Crystal record: MgSn3C (Pm-3m)

MgSn3C was built from MgZr3N (Pm-3m; itself a constructed crystal) by replacing N by C, then replacing Zr by Sn.

We optimised the atoms and lattice with plane-wave r2SCAN in VASP, keeping the symmetry. We then ran the hybrid HSE06 (VASP) on the result. For comparison we relaxed it with PBEsol (GPAW) and the machine-learned potential PET-MAD-S 1.6.

Computing times, on virtual CPUs of a shared AMD EPYC server
Method | k-points | One run
r2SCAN (VASP) | 8×8×8 | not given
PBEsol (GPAW) | 8×8×8 | 95 s on 2 CPUs
MS-PBEl (VASP) | 8×8×8 | not given
HSE06 (VASP) | 8×8×8 | not given
PET-MAD-S 1.6 | n/a | under 1 s on 1 CPU
One run is the wall time to compute the 5-atom cell from scratch, at fixed geometry with those k-points, plus any analysis of its bands, orbitals and charges, which differs between methods. HSE06 (VASP) takes its exact exchange from every second k-point along each axis.

A machine-learned potential finds that this structure, once disturbed, distorts and gains at least 246 meV per atom. The formation energy's elemental references include diamond-cubic C. Optical values are for the mean permittivity over polarisations, from direct transitions, broadened by 0.1 eV or more, and lack excitons, local fields and phonons. They have a k-mesh of their own (22×22×22), which can leave them a few per cent off. Free electrons have Gaussian fillings of 0.2 eV here, and an assumed damping of 0.1 eV. In tests on known metals, the reflectance of orange or red light was typically 5 points off, but up to 30 in coloured ones such as copper and gold. A good reflector's index mostly follows from the damping, and can be several times off. In tests on known crystals, the index and extinction at 193 nm were typically 0.1 off, and at times 0.6. HSE06 tends to make a metal's bands too wide and its moments too large, so a GGA is often nearer to measurement. The density of states is a broadened average over interpolated bands, and can be 20% or more from the value at the Fermi level itself.

Property | r2SCAN | HSE06 | PBEsol | PET-MAD-S 1.6
Formation energy (eV/atom) | 0.874 | n/a | 0.719 | 0.827
Volume per atom (Å³) | 21.93 | n/a | 21.43 | 21.84
Reflectance at 589 nm (%) | 90.8 | n/a | 91.1 | n/a
Refractive index at 589 nm | 0.80 | n/a | 0.73 | n/a
Extinction coefficient at 193 nm | 1.96 | n/a | 1.91 | n/a
Density of states at E_F (states/eV per atom) | 0.58 | 0.48 | 0.60 | n/a

It has no band gap in r2SCAN, and the states at the Fermi level are mainly Sn p and C p. It has none in HSE06 either.

At 0 K, PBEsol finds it unstable, with imaginary vibration at the zone centre (down to 70i cm⁻¹). In r2SCAN it is unstable against its elements.

{"space_group": "Pm-3m (No. 221)", "abc_angstrom": [4.786, 4.786, 4.786], "angles": [90, 90, 90], "sites": [["C", "1b", 0.5, 0.5, 0.5], ["Mg", "1a", 0, 0, 0], ["Sn", "3c", 0, 0.5, 0.5]]}